Relaxed point defects in Sr2CN2F2 (Cmce)

Each is one defect in a periodic cell, named by the atoms that it adds and removes. Nearby atoms may have rearranged, and its site needn't be the most stable one. Unless it was free, the lattice is the bulk crystal's, which may come from another functional.

F in place of one C atom (C11F25N24Sr24, charge -2, atomic moments summing to 0.6 μB), loosely relaxed in r2SCAN+rVV10:
84
Lattice="0 0 11.5502 -6.1706 -8.6695 5.7751 6.1706 -8.6695 5.7751" pbc="T T T"
N 0.028 -2.007 2.017
C 0.016 -2.885 2.879
N 0.004 -3.768 3.746
F -3.094 -4.391 4.331
F 3.088 -4.374 4.309
N -0.013 -6.689 4.85
N 0 -0.849 4.876
C 0.003 -5.82 5.727
Sr -1.666 -8.655 5.783
Sr 1.679 -8.663 5.782
Sr -1.666 -2.888 5.756
Sr 1.697 -2.905 5.751
F 4.987 -8.398 6.056
N 0.017 -4.954 6.599
F -3.051 -10.07 7.232
F -3.069 -7.186 7.212
F 2.909 -7.161 7.237
F -3.068 -4.31 7.202
F 3.008 -10.107 7.252
N 0.035 -2.154 7.648
N -0.044 -7.8 7.804
Sr -4.549 -8.647 8.597
Sr 4.489 -8.619 8.556
C 0.019 -2.987 8.559
Sr -1.679 -11.56 8.67
Sr 1.687 -11.574 8.675
C -0.016 -8.671 8.676
Sr -1.679 -5.779 8.658
Sr 1.656 -5.764 8.688
N 0.001 -3.879 9.415
N 0.013 -9.542 9.549
F 3.077 -10.155 10.122
F -3.08 -10.143 10.098
F -3.071 -7.26 10.097
F 3.105 -7.241 10.11
F -3.053 -4.344 10.113
N 0.135 -1.223 10.32
N -0.015 -12.441 10.686
N 0.008 -6.671 10.687
C 0.014 -11.563 11.55
C -6.155 -8.67 11.549
Sr -1.666 -8.678 11.537
C 0.014 -5.781 11.545
Sr 1.69 -2.808 11.484
Sr -1.572 -2.719 11.508
Sr -1.692 -14.568 11.591
Sr 1.619 -14.525 11.561
Sr 1.723 -8.671 11.569
N 0.042 -10.678 12.411
N 0.023 -4.9 12.405
N -0.133 -16.173 12.716
F -3.073 -12.982 13.001
F -3.044 -10.116 12.98
F 3.134 -10.077 13.021
F -3.037 -7.192 12.975
F 3.1 -7.186 12.98
F -3.05 -4.285 13
N 0.014 -7.805 13.546
N 0.093 -13.493 13.654
Sr -1.62 -11.59 14.407
Sr 1.719 -11.553 14.429
C 0.023 -8.676 14.422
Sr -1.669 -5.77 14.423
Sr 1.693 -5.777 14.401
C 0.082 -14.37 14.522
Sr -4.486 -8.751 14.499
Sr 4.598 -8.724 14.597
N 0.031 -9.546 15.294
N 0.081 -15.22 15.417
F 3.011 -7.247 15.835
F -3.04 -13.046 15.867
F -2.901 -10.171 15.875
F 3.014 -10.133 15.907
F -3.054 -7.256 15.868
N 0.022 -12.4 16.483
Sr -1.64 -14.465 17.348
Sr 1.721 -14.435 17.348
C 0.002 -11.531 17.355
N 0.033 -16.49 18.218
N -0.017 -10.662 18.231
F -3.049 -12.975 18.769
N 0.027 -13.578 19.347
C 0.02 -14.452 20.223
N 0.013 -15.318 21.097

F in place of one C atom (C11F25N24Sr24, charge -4, atomic moments summing to 0.7 μB), loosely relaxed in r2SCAN+rVV10:
84
Lattice="0 0 11.5502 -6.1706 -8.6695 5.7751 6.1706 -8.6695 5.7751" pbc="T T T"
N -0.029 -1.976 1.977
C -0.024 -2.847 2.852
N -0.023 -3.723 3.723
F -3.097 -4.383 4.336
F 3.038 -4.383 4.371
N 0.022 -6.702 4.821
N -0.051 -0.895 4.915
C 0.001 -5.836 5.7
Sr -1.791 -8.679 5.781
Sr -1.669 -2.893 5.852
Sr 1.582 -2.837 5.877
N -0.019 -4.971 6.573
F 3.065 -10.075 7.244
F 2.935 -7.176 7.213
F -3.083 -4.332 7.205
F 3.014 -4.305 7.214
F -2.899 -7.097 7.285
F -2.932 -10.178 7.359
N -0.007 -7.791 7.809
N -0.07 -2.126 7.755
Sr -4.529 -8.594 8.467
Sr -1.676 -11.627 8.733
Sr 1.678 -11.586 8.68
C -0.019 -8.658 8.681
Sr 4.491 -8.57 8.697
Sr -1.621 -5.665 8.711
Sr 1.593 -5.668 8.7
C -0.07 -2.513 9.067
N -0.029 -3.809 9.498
N -0.028 -9.53 9.558
N -0.101 -1.516 10.028
F 3.048 -10.16 10.142
F -3.061 -7.274 10.066
F 2.957 -7.241 10.115
F 3.08 -4.361 10.126
F -3.116 -10.178 10.152
N 0.008 -12.436 10.64
N -0.039 -6.663 10.72
C -0.011 -11.579 11.525
Sr -1.673 -2.887 11.469
Sr 1.651 -2.697 11.496
Sr 1.641 -14.661 11.62
Sr -1.664 -14.471 11.648
Sr -1.741 -8.676 11.554
Sr 1.621 -8.682 11.551
C 6.125 -8.684 11.556
C -0.012 -5.783 11.583
N -0.034 -10.699 12.389
N 0.011 -4.924 12.467
F -3.061 -10.089 13.038
F 2.96 -10.12 12.998
F -3.118 -7.19 12.962
F 3.045 -7.205 12.963
N -0.106 -15.845 13.079
N -0.021 -13.554 13.61
N -0.026 -7.832 13.553
C -0.069 -14.85 14.042
Sr -1.618 -11.705 14.394
Sr 1.594 -11.704 14.412
Sr 4.482 -8.779 14.416
C -0.017 -8.704 14.43
Sr 1.686 -5.779 14.431
Sr -1.682 -5.735 14.372
Sr -4.515 -8.761 14.648
N -0.005 -9.571 15.301
N -0.07 -15.237 15.355
F -2.892 -10.265 15.827
F -2.934 -7.177 15.755
F 3.02 -13.061 15.9
F 2.942 -10.187 15.891
F 3.065 -7.287 15.876
N -0.027 -12.389 16.538
Sr 1.579 -14.531 17.229
Sr -1.666 -14.472 17.253
F -4.304 -8.681 17.331
Sr 1.622 -8.686 17.329
C 0 -11.524 17.41
N -0.044 -16.475 18.197
N 0.027 -10.658 18.289
F 3.035 -12.975 18.738
F -3.096 -12.978 18.778
N -0.021 -13.639 19.386
C -0.026 -14.515 20.257
N -0.033 -15.386 21.132

N in place of one F atom (C12F23N25Sr24, charge -2), loosely relaxed in r2SCAN+rVV10:
84
Lattice="0 0 11.5502 -6.1706 -8.6695 5.7751 6.1706 -8.6695 5.7751" pbc="T T T"
N -0.055 -2.037 1.98
C -0.01 -2.891 2.865
N 0.032 -3.752 3.75
F -3.063 -4.352 4.318
F 3.078 -4.372 4.325
N 0.053 -6.634 4.885
N -0.06 -0.89 4.92
Sr 1.662 -8.665 5.772
C 0.045 -5.766 5.761
Sr -1.668 -2.902 5.774
Sr 1.674 -2.876 5.765
Sr -1.779 -8.581 5.878
N 0.051 -4.887 6.627
F -3.082 -10.28 7.218
F 3.084 -10.09 7.221
N -3.089 -7.229 7.214
F 3.086 -7.157 7.213
N 0.206 -7.813 7.807
N -0.008 -2.02 7.779
Sr -4.393 -8.585 8.56
Sr -1.787 -5.88 8.567
Sr 1.645 -5.767 8.646
Sr -1.671 -11.563 8.659
Sr 1.678 -11.574 8.683
C 0.108 -8.677 8.675
Sr 4.507 -8.657 8.66
C 0.02 -2.882 8.665
N 0.011 -9.547 9.549
N 0.048 -3.737 9.549
F -3.065 -10.162 10.125
F 3.085 -10.148 10.105
F 3.076 -7.253 10.109
F 3.091 -4.374 10.104
F -3.114 -7.264 10.276
N -0.052 -12.406 10.659
N 0.035 -6.673 10.689
N -0.02 -0.881 10.661
C -0.023 -11.551 11.543
Sr -1.674 -8.669 11.545
Sr 1.673 -8.676 11.535
C 0.012 -5.793 11.549
Sr -1.677 -2.899 11.53
Sr 1.79 -14.555 11.641
Sr -1.648 -14.429 11.559
C 6.138 -8.677 11.552
Sr 1.665 -2.892 11.551
N -0.202 -16.484 12.402
N 0.007 -10.688 12.427
N -0.009 -4.914 12.417
F -3.089 -12.941 12.996
F 3.086 -12.818 12.996
F -3.087 -10.071 12.988
F 3.084 -10.046 12.995
F -3.092 -7.186 12.99
F 3.086 -7.204 12.99
F 3.081 -4.363 12.991
N -0.05 -13.558 13.583
N 0.007 -7.794 13.565
C -0.045 -14.437 14.449
Sr 1.66 -11.568 14.438
Sr -1.675 -11.536 14.444
Sr -4.5 -8.675 14.444
C 0.03 -8.677 14.431
Sr 4.502 -8.674 14.447
Sr -1.67 -5.777 14.438
Sr 1.677 -5.793 14.443
N -0.056 -15.305 15.326
N 0.055 -9.558 15.288
F -3.051 -7.263 15.709
F 3.059 -13.021 15.896
F -3.113 -10.165 15.864
F 3.093 -10.15 15.875
F 3.092 -7.256 15.877
N -0.038 -12.423 16.461
Sr -1.676 -14.462 17.318
Sr 1.664 -14.448 17.321
C 0.008 -11.56 17.345
C 6.059 -8.679 17.31
N -0.005 -16.463 18.192
N 0.057 -10.707 18.23
F 3.087 -12.968 18.763
N 0.007 -13.583 19.342
C -0.015 -14.463 20.209
N -0.04 -15.343 21.068

N in place of one F atom (C12F23N25Sr24, charge -1, atomic moments summing to 0.6 μB), loosely relaxed in r2SCAN+rVV10:
84
Lattice="0 0 11.5502 -6.1706 -8.6695 5.7751 6.1706 -8.6695 5.7751" pbc="T T T"
N -0.033 -2.03 1.996
C -0.007 -2.894 2.875
N 0.017 -3.761 3.753
F -3.072 -4.352 4.318
F 3.088 -4.373 4.328
N 0.034 -6.647 4.892
N -0.034 -0.878 4.91
Sr -1.713 -8.667 5.826
Sr 1.675 -8.672 5.778
C 0.025 -5.775 5.765
Sr -1.664 -2.878 5.764
Sr 1.667 -2.889 5.764
N 0.026 -4.898 6.632
F -3.087 -10.235 7.216
F 3.085 -10.09 7.221
N -3.088 -7.19 7.22
F 3.084 -7.176 7.212
N 0.111 -7.809 7.799
N 0 -2.019 7.784
Sr -4.457 -8.665 8.612
Sr -1.742 -5.789 8.597
Sr -1.667 -11.568 8.663
Sr 1.671 -11.564 8.666
C 0.055 -8.678 8.669
Sr 4.493 -8.663 8.654
Sr 1.662 -5.777 8.658
C 0.003 -2.89 8.66
N -0.001 -9.55 9.543
N 0.006 -3.758 9.535
F -3.078 -10.164 10.121
F 3.078 -10.141 10.104
F 3.075 -7.257 10.11
F 3.081 -4.371 10.103
F -3.091 -7.271 10.174
N -0.014 -12.426 10.675
N 0.01 -6.661 10.678
N -0.002 -0.883 10.665
Sr -1.672 -8.668 11.543
Sr 1.66 -8.666 11.541
C -0.001 -5.787 11.547
Sr -1.675 -2.897 11.545
Sr 1.664 -2.901 11.545
Sr 1.739 -14.459 11.613
Sr -1.662 -14.444 11.556
C -0.006 -11.558 11.55
C 6.156 -8.672 11.551
N -0.107 -16.481 12.409
N 0.002 -10.688 12.426
N -0.009 -4.913 12.42
F -3.089 -12.957 12.992
F 3.086 -12.816 12.991
F -3.085 -10.087 12.992
F 3.083 -10.043 12.995
F -3.09 -7.191 12.996
F 3.085 -7.201 12.99
F 3.082 -4.343 12.993
N -0.025 -13.566 13.577
N -0.003 -7.795 13.561
C -0.027 -14.444 14.444
Sr -1.673 -11.559 14.447
Sr 1.665 -11.55 14.45
Sr -4.502 -8.674 14.442
C 0.013 -8.672 14.432
Sr 4.509 -8.665 14.438
Sr -1.673 -5.785 14.442
Sr 1.67 -5.79 14.436
N -0.038 -15.315 15.317
N 0.028 -9.547 15.299
F -3.081 -7.269 15.805
F 3.069 -13.021 15.892
F -3.098 -10.163 15.866
F 3.099 -10.139 15.878
F 3.093 -7.257 15.877
N -0.023 -12.43 16.456
Sr -1.673 -14.457 17.32
Sr 1.673 -14.457 17.312
C 0.005 -11.563 17.335
C 6.116 -8.68 17.314
N 0.004 -16.465 18.196
N 0.034 -10.699 18.213
F 3.085 -12.976 18.767
N 0.01 -13.582 19.339
C -0.002 -14.457 20.212
N -0.015 -15.331 21.08

N in place of one Sr atom (C12F24N25Sr23, charge +1), loosely relaxed in r2SCAN+rVV10:
84
Lattice="0 0 11.5502 -6.1706 -8.6695 5.7751 6.1706 -8.6695 5.7751" pbc="T T T"
N -0.178 -2.026 1.961
C -0.065 -2.866 2.855
N 0.05 -3.711 3.749
F -3.031 -4.339 4.388
N 0.265 -6.554 4.784
N -0.004 -0.852 4.909
C 0.116 -5.766 5.72
Sr 1.649 -2.889 5.745
C 6.108 -8.643 5.76
Sr -1.606 -2.893 5.795
Sr 1.783 -8.378 5.854
N -0.005 -4.948 6.637
F 3.033 -4.338 7.143
F 2.899 -10.083 7.208
F -3.007 -4.324 7.198
F -3.288 -10.257 7.337
F 3.221 -7.092 7.26
F -3.196 -7.12 7.389
N -0.003 -2.059 7.813
N 0.317 -7.762 7.887
Sr -1.737 -11.502 8.635
Sr -4.493 -8.672 8.611
C 0.167 -8.72 8.631
Sr 4.506 -8.674 8.644
Sr -1.624 -5.881 8.613
Sr 1.723 -5.742 8.722
C 0.004 -2.93 8.686
Sr 1.747 -11.637 8.774
N 0.026 -9.681 9.406
N 0.007 -3.801 9.564
F -3.005 -12.981 10.104
F 3.135 -10.162 10.107
F -3.1 -10.146 10.115
F -3.068 -7.294 10.122
F 3.097 -7.295 10.122
F -3.097 -4.401 10.089
N -0.113 -0.845 10.662
N 0.087 -12.385 10.78
N 0.023 -6.773 10.769
Sr -1.568 -14.399 11.536
Sr -1.69 -8.72 11.464
Sr 1.717 -8.735 11.478
Sr -1.725 -2.872 11.517
Sr 1.682 -2.885 11.529
Sr 1.795 -14.571 11.559
C 0.056 -11.509 11.639
C -6.157 -8.668 11.57
C 0.025 -5.881 11.626
N -0.012 -16.441 12.408
N 0.024 -10.622 12.512
N 0.031 -4.996 12.484
F -3.095 -10.08 12.91
F 3.106 -10.099 12.982
F 2.986 -7.266 13.011
F -2.942 -7.23 12.984
N -0.011 -13.514 13.66
N -0.132 -7.969 13.766
Sr 1.79 -11.653 14.315
Sr -1.815 -11.62 14.267
Sr 4.522 -8.686 14.439
Sr 1.77 -5.668 14.444
C -0.016 -14.409 14.514
Sr -4.439 -8.67 14.484
Sr -1.655 -5.728 14.515
C -0.319 -8.573 14.762
N -0.017 -15.286 15.378
N -0.367 -9.543 15.642
F -3.21 -10.345 15.685
F -3.095 -7.173 15.761
F -2.912 -13.09 15.893
F 2.86 -10.085 15.876
F 3.204 -7.187 15.866
N 0.215 -12.439 16.546
N -0.827 -9.325 16.868
C -0.204 -11.455 17.03
Sr -1.688 -14.586 17.386
Sr 1.781 -14.564 17.371
N -0.697 -10.391 17.635
N 0.027 -16.478 18.236
F -3.012 -13.013 18.712
F 3.1 -12.981 18.783
N 0.015 -13.442 19.285
C 0.013 -14.328 20.159
N 0.014 -15.212 21.014

N in place of one Sr atom (C12F24N25Sr23, charge -1), relaxed in r2SCAN+rVV10:
84
Lattice="0 0 11.5502 -6.1706 -8.6695 5.7751 6.1706 -8.6695 5.7751" pbc="T T T"
N -0.135 -1.994 1.99
C -0.053 -2.844 2.88
N 0.033 -3.694 3.769
F -3.055 -4.309 4.354
N 0.184 -6.474 4.82
N 0.003 -0.858 4.915
C 6.084 -8.638 5.761
Sr 1.507 -8.511 5.838
C 0.1 -5.685 5.753
Sr -1.631 -2.872 5.784
Sr 1.689 -2.864 5.789
N 0.027 -4.866 6.681
F 2.983 -10.049 7.215
F 3.105 -7.11 7.241
F -3.032 -4.287 7.188
F -3.245 -10.234 7.327
F -3.275 -7.042 7.401
N -0.042 -2.022 7.817
N 0.215 -7.694 7.954
Sr -1.692 -11.487 8.608
Sr -4.488 -8.675 8.617
Sr 4.478 -8.645 8.619
Sr -1.638 -5.848 8.609
Sr 1.722 -11.572 8.702
C 0.113 -8.657 8.698
Sr 1.707 -5.706 8.712
C -0.031 -2.892 8.692
N 0.021 -9.62 9.479
N -0.025 -3.764 9.566
F -3.04 -12.977 10.098
F -3.074 -10.139 10.128
F 3.111 -10.132 10.114
F -3.058 -7.298 10.132
F 3.089 -7.271 10.127
F -3.066 -4.414 10.094
N 0.036 -12.408 10.704
N -0.121 -0.845 10.672
N 0.017 -6.709 10.777
Sr -1.657 -8.704 11.523
Sr 1.694 -8.701 11.529
Sr -1.721 -2.866 11.545
Sr 1.705 -14.487 11.55
Sr -1.66 -14.409 11.559
C 0.028 -11.545 11.582
C -6.16 -8.657 11.56
C 0.007 -5.822 11.636
Sr 1.666 -2.881 11.576
N -0.051 -16.43 12.402
N 0.022 -10.673 12.46
N 0.002 -4.939 12.497
F -3.073 -10.041 12.945
F -3.065 -12.916 13.014
F 3.083 -10.088 12.987
F -2.989 -7.208 12.977
F 3.049 -7.23 12.999
N -0.008 -13.568 13.591
N 0.003 -7.94 13.711
C -0.011 -14.465 14.439
Sr 1.738 -11.632 14.385
Sr 1.73 -5.728 14.447
Sr -1.724 -11.483 14.497
Sr 4.461 -8.676 14.477
Sr -4.509 -8.627 14.451
Sr -1.661 -5.801 14.535
C 0.016 -8.746 14.615
N -0.014 -15.351 15.298
N 0.077 -9.695 15.451
F -3.519 -10.417 15.565
F -3.235 -7.11 15.753
F -2.992 -13.073 15.936
F 3.026 -10.156 15.867
F 3.086 -7.234 15.906
N 0.11 -12.628 16.417
N -0.758 -9.633 16.713
C 0.044 -11.651 17.115
Sr -1.658 -14.525 17.349
Sr 1.755 -14.528 17.333
N -0.046 -10.561 17.743
N 0.018 -16.453 18.21
F -3.025 -13.023 18.749
F 3.092 -12.988 18.785
N 0.04 -13.479 19.311
C -0.033 -14.362 20.179
N -0.107 -15.245 21.031

N in place of one Sr atom (C12F24N25Sr23, charge -3), relaxed in r2SCAN+rVV10:
84
Lattice="0 0 11.5502 -6.1706 -8.6695 5.7751 6.1706 -8.6695 5.7751" pbc="T T T"
N -0.102 -2.005 2.044
C -0.051 -2.878 2.915
N 0.007 -3.746 3.785
F -3.028 -4.331 4.404
N 0.224 -6.51 4.883
N 0.014 -0.874 4.92
Sr 1.383 -8.668 5.797
C 6.105 -8.665 5.82
C 0.106 -5.706 5.797
Sr -1.642 -2.884 5.818
Sr 1.679 -2.915 5.751
N -0.003 -4.871 6.707
F 3.056 -10.056 7.241
F -3.215 -10.224 7.32
F 3.077 -7.165 7.255
F -3.287 -7.028 7.428
N -0.037 -2.014 7.816
N 0.152 -7.725 7.942
Sr -1.632 -11.493 8.621
Sr 1.728 -11.586 8.717
Sr -4.444 -8.686 8.667
Sr 4.485 -8.653 8.65
Sr -1.651 -5.834 8.653
Sr 1.691 -5.731 8.701
C -0.045 -2.88 8.694
C 0.089 -8.641 8.753
N 0.034 -9.554 9.59
N -0.058 -3.748 9.568
F -3.047 -13.028 10.089
F -3.044 -10.158 10.123
F 3.134 -10.138 10.133
F 3.126 -7.251 10.133
F -3.077 -4.399 10.13
F -3.041 -7.298 10.187
F 3.126 -4.449 10.176
N 0.005 -12.457 10.675
N 0.022 -6.598 10.692
N -0.091 -0.876 10.735
C 0.014 -11.583 11.547
Sr -1.712 -14.468 11.568
Sr 1.66 -14.43 11.612
C -6.113 -8.678 11.575
Sr 1.712 -8.634 11.6
C 0.01 -5.741 11.576
Sr -1.711 -2.887 11.589
Sr 1.65 -2.936 11.637
Sr -1.607 -8.683 11.664
N 0.028 -10.715 12.419
N -0.042 -16.455 12.461
N 0.005 -4.872 12.452
F -3.194 -10.105 12.849
F -3.07 -12.947 13.008
F 3.102 -12.929 13.024
F 3.104 -10.092 13.016
F -3.037 -7.191 12.999
F 3.262 -7.204 12.993
F -3.032 -4.343 13.065
N 0.263 -7.724 13.468
N -0.029 -13.58 13.595
C -0.19 -8.582 14.322
Sr 1.737 -5.851 14.403
C 0.002 -14.45 14.466
Sr 1.658 -11.565 14.463
Sr -1.689 -11.426 14.505
Sr -4.365 -8.694 14.497
Sr 4.501 -8.706 14.51
Sr -1.609 -5.977 14.582
N -1.379 -8.941 14.817
N 0.184 -9.552 15.21
N 0.031 -15.324 15.338
F -3.564 -10.554 15.623
F -3.37 -7.021 15.82
F 3.047 -10.175 15.918
F 3.075 -7.313 15.941
N 0.021 -12.451 16.465
Sr -1.587 -14.452 17.33
Sr 1.736 -14.47 17.371
C 0.093 -11.619 17.381
N 0.098 -16.481 18.224
N 0.172 -10.82 18.306
F -3.01 -13.026 18.78
N 0.073 -13.626 19.362
C -0.043 -14.483 20.243
N -0.158 -15.335 21.123

N in place of one Sr atom (C12F24N25Sr23, charge -5), relaxed in r2SCAN+rVV10:
84
Lattice="0 0 11.5502 -6.1706 -8.6695 5.7751 6.1706 -8.6695 5.7751" pbc="T T T"
N -0.121 -1.98 2.028
C 0.046 -2.834 2.906
N 0.224 -3.666 3.789
F -2.993 -4.533 4.352
N 0.011 -0.862 4.883
N 0.447 -6.405 4.961
Sr -1.579 -2.995 5.68
C 6.041 -8.644 5.808
Sr 1.753 -2.853 5.8
C 0.243 -5.62 5.866
N 0.045 -4.802 6.774
F 3.023 -10.035 7.224
F 3.086 -7.101 7.326
F -3.229 -10.182 7.364
F -3.31 -7.003 7.462
N -0.066 -1.998 7.776
N 0.114 -7.697 7.937
Sr -1.624 -11.467 8.64
Sr 4.438 -8.651 8.628
Sr 1.76 -11.651 8.697
Sr -4.484 -8.653 8.682
C 0.095 -8.616 8.75
Sr -1.67 -5.785 8.652
Sr 1.691 -5.699 8.733
C -0.09 -2.847 8.667
N 0.076 -9.53 9.586
N -0.115 -3.703 9.552
F -3.004 -12.978 10.105
F 3.168 -10.217 10.061
F -3.026 -10.092 10.132
F -3.103 -4.392 10.073
F -3.071 -7.269 10.201
F 3.112 -7.248 10.157
F 3.103 -4.4 10.21
N 0.059 -12.495 10.62
N -0.045 -6.546 10.65
N -0.187 -0.846 10.72
C -0.086 -11.617 11.483
C 0.043 -5.688 11.535
Sr -1.751 -14.449 11.583
Sr 1.62 -14.435 11.615
Sr -1.712 -2.904 11.595
Sr 1.669 -2.842 11.617
Sr 1.724 -8.68 11.681
Sr -1.567 -8.554 11.711
N -0.223 -10.752 12.336
N 0.133 -4.803 12.382
N -0.074 -16.443 12.458
F 3.304 -10.206 12.806
F 3.118 -12.944 12.942
F -3.182 -9.951 12.877
F -3.072 -12.908 13.041
F 3.249 -7.127 12.971
F -3.149 -7.165 13.092
N 0.208 -7.757 13.457
N 0.013 -13.56 13.571
C 0.815 -8.802 14.093
Sr 1.682 -5.816 14.348
C 0.008 -14.425 14.443
Sr 1.668 -11.419 14.353
Sr -4.637 -8.686 14.421
Sr 4.272 -8.719 14.499
Sr -1.678 -11.234 14.62
Sr -1.578 -6.797 15.005
N 0.206 -9.505 15.082
N -0.001 -15.302 15.316
F -3.785 -10.585 15.434
N -1.075 -9.103 15.599
F 3.07 -10.247 15.945
F 3.078 -7.278 15.998
F -3.6 -7.419 16.086
N 0.034 -12.443 16.459
Sr 1.173 -8.744 17.235
C 0 -17.328 17.304
Sr -1.6 -14.41 17.315
Sr 1.717 -14.437 17.354
C 0.09 -11.642 17.401
N -0.005 -16.453 18.167
N 0.164 -10.885 18.361
F 3.032 -12.939 18.696
F -2.998 -12.956 18.775
N 0.032 -13.645 19.338
C -0.111 -14.502 20.214
N -0.248 -15.356 21.087

N in place of one Sr atom (C12F24N25Sr23, charge -2, atomic moments summing to 0.7 μB), loosely relaxed in r2SCAN+rVV10:
84
Lattice="0 0 11.5502 -6.1706 -8.6695 5.7751 6.1706 -8.6695 5.7751" pbc="T T T"
N -0.101 -1.998 2.037
C -0.039 -2.866 2.909
N 0.025 -3.734 3.781
F -3.046 -4.328 4.377
N 0.191 -6.544 4.857
N 0.008 -0.869 4.923
C 6.102 -8.666 5.807
C 0.086 -5.732 5.769
Sr -1.643 -2.885 5.811
Sr 1.679 -2.893 5.771
Sr 1.494 -8.632 5.882
N -0.007 -4.893 6.678
F 3.064 -4.314 7.214
F -3.213 -10.219 7.317
F 3.073 -10.053 7.26
F 3.084 -7.166 7.258
F -3.28 -7.053 7.407
N -0.031 -2.017 7.804
N 0.163 -7.734 7.949
Sr -1.643 -11.483 8.611
Sr -4.464 -8.683 8.646
Sr -1.661 -5.845 8.629
Sr 1.705 -11.561 8.716
Sr 4.489 -8.644 8.67
Sr 1.669 -5.752 8.7
C -0.038 -2.887 8.68
C 0.084 -8.648 8.762
N 0.012 -9.558 9.601
N -0.05 -3.758 9.552
F -3.038 -13.012 10.095
F -3.063 -10.148 10.129
F 3.111 -10.128 10.147
F -3.067 -4.419 10.131
F -3.078 -7.285 10.167
F 3.095 -7.262 10.151
F 3.097 -4.465 10.172
N 0.023 -12.422 10.721
N -0.002 -6.614 10.707
N -0.088 -0.871 10.715
Sr -1.689 -14.467 11.563
Sr 1.692 -14.483 11.568
C 0.009 -11.56 11.604
C -6.144 -8.671 11.574
Sr -1.652 -8.665 11.583
Sr 1.683 -8.648 11.596
C -0.003 -5.74 11.576
Sr -1.705 -2.881 11.58
Sr 1.657 -2.906 11.609
N 0.002 -4.866 12.446
N -0.048 -16.46 12.451
N -0.003 -10.698 12.489
F -3.105 -10.084 12.916
F 3.112 -12.957 12.993
F 3.076 -10.097 13.017
F -3.062 -7.197 12.998
F 3.172 -7.211 13.015
F -3.064 -4.323 13.044
N 0.089 -7.667 13.476
N -0.025 -13.599 13.581
C -0.104 -8.532 14.368
Sr 1.723 -5.79 14.43
C -0.009 -14.459 14.463
Sr -1.759 -11.599 14.479
Sr 1.709 -11.641 14.456
Sr -4.449 -8.681 14.48
Sr 4.478 -8.708 14.505
Sr -1.646 -5.843 14.517
N -1.03 -9.209 15.131
N 0.407 -9.489 15.212
N 0.005 -15.319 15.349
F -3.522 -10.509 15.599
F -3.242 -7.103 15.79
F 3.072 -10.19 15.913
F 3.071 -7.293 15.932
N -0.021 -12.401 16.422
C 0.08 -11.577 17.346
Sr -1.624 -14.462 17.351
Sr 1.704 -14.463 17.358
N 0.043 -16.472 18.224
N 0.189 -10.783 18.272
F -3.029 -13.015 18.777
N 0.041 -13.597 19.359
C -0.034 -14.462 20.237
N -0.106 -15.324 21.113

N in place of one C atom (C11F24N25Sr24, charge +1), relaxed in r2SCAN+rVV10:
84
Lattice="0 0 11.5502 -6.1706 -8.6695 5.7751 6.1706 -8.6695 5.7751" pbc="T T T"
N 0 0 -0.001
N 0.001 -1.97 1.963
C 0 -2.843 2.842
N -0.001 -3.71 3.717
F -3.057 -4.341 4.324
F 3.061 -4.34 4.322
N -0.002 -6.625 4.909
N -0.001 -0.883 4.914
Sr -1.681 -8.668 5.775
C 0 -5.753 5.782
Sr -1.667 -2.88 5.785
Sr 1.667 -2.881 5.784
C 0 0 5.775
N 0.002 -4.881 6.658
F -3.098 -10.091 7.216
F 3.098 -10.093 7.22
F -3.15 -7.203 7.218
F 3.155 -7.202 7.211
N 0.004 -7.798 7.774
N 0.001 -1.963 7.842
Sr -1.68 -5.785 8.649
Sr -1.67 -11.561 8.661
Sr 1.669 -11.563 8.664
Sr -4.453 -8.707 8.732
C 0.002 -8.668 8.651
Sr 4.455 -8.703 8.729
Sr 1.684 -5.789 8.651
C 0 -2.845 8.707
N -0.001 -9.536 9.527
N 0 -3.716 9.581
F -3.067 -10.156 10.129
F 3.07 -10.156 10.125
F -3.07 -7.256 10.111
F 3.072 -7.257 10.116
F -3.095 -4.379 10.102
F 3.095 -4.378 10.1
N -0.001 -12.423 10.67
N -0.001 -6.639 10.664
N -0.014 -0.834 10.715
Sr -1.711 -14.373 11.522
Sr 1.716 -14.376 11.522
Sr 1.654 -8.672 11.549
C 0 -5.779 11.547
C 0 -11.559 11.554
Sr -1.654 -8.668 11.551
Sr -1.713 -2.964 11.577
Sr 1.71 -2.965 11.578
N 0.015 -16.505 12.384
N 0.001 -10.699 12.436
N 0.001 -4.915 12.43
F -3.096 -12.96 13
F 3.096 -12.959 12.998
F -3.073 -10.08 12.986
F 3.072 -10.083 12.989
F -3.072 -7.184 12.976
F 3.068 -7.183 12.971
N 0.001 -13.622 13.52
N 0.002 -7.801 13.573
C 0 -14.493 14.394
Sr -1.683 -11.549 14.449
C -0.001 -8.67 14.448
Sr -4.456 -8.634 14.372
Sr 4.453 -8.631 14.368
Sr -1.668 -5.776 14.436
Sr 1.669 -5.777 14.439
Sr 1.68 -11.552 14.451
N 0 -15.374 15.259
N -0.003 -9.54 15.326
F -3.157 -10.136 15.887
F 3.152 -10.136 15.883
F -3.097 -7.246 15.878
F 3.098 -7.247 15.883
N -0.002 -12.457 16.442
Sr -1.665 -14.457 17.316
Sr 1.667 -14.459 17.315
C 0.001 -11.585 17.318
Sr 1.681 -8.67 17.324
N 0.001 -16.456 18.187
N 0.002 -10.713 18.191
F -3.062 -12.999 18.777
F 3.06 -12.996 18.775
N 0.001 -13.629 19.383
C 0 -14.496 20.258
N 0 -15.369 21.137
